Relaxed structures: GaAs/AlAs on GaAs0.25P0.75(001)

Each layer is strained to the substrate's lattice, and an alloy is one quasirandom cell.

A superlattice of the two layers (Al6As12Ga6), relaxed in r2SCAN:
24
Lattice="3.8813 0 0 0 3.8813 0 0 0 34.8844" pbc="T T T"
Ga 0 0 0.716
As 1.941 0 2.166
Ga 1.941 1.941 3.615
As 0 1.941 5.064
Ga 0 0 6.513
As 1.941 0 7.963
Ga 1.941 1.941 9.412
As 0 1.941 10.861
Ga 0 0 12.311
As 1.941 0 13.759
Ga 1.941 1.941 15.208
As 0 1.941 16.662
Al 0 0 18.115
As 1.941 0 19.573
Al 1.941 1.941 21.03
As 0 1.941 22.488
Al 0 0 23.946
As 1.941 0 25.403
Al 1.941 1.941 26.861
As 0 1.941 28.319
Al 0 0 29.777
As 1.941 0 31.235
Al 1.941 1.941 32.693
As 0 1.941 34.146
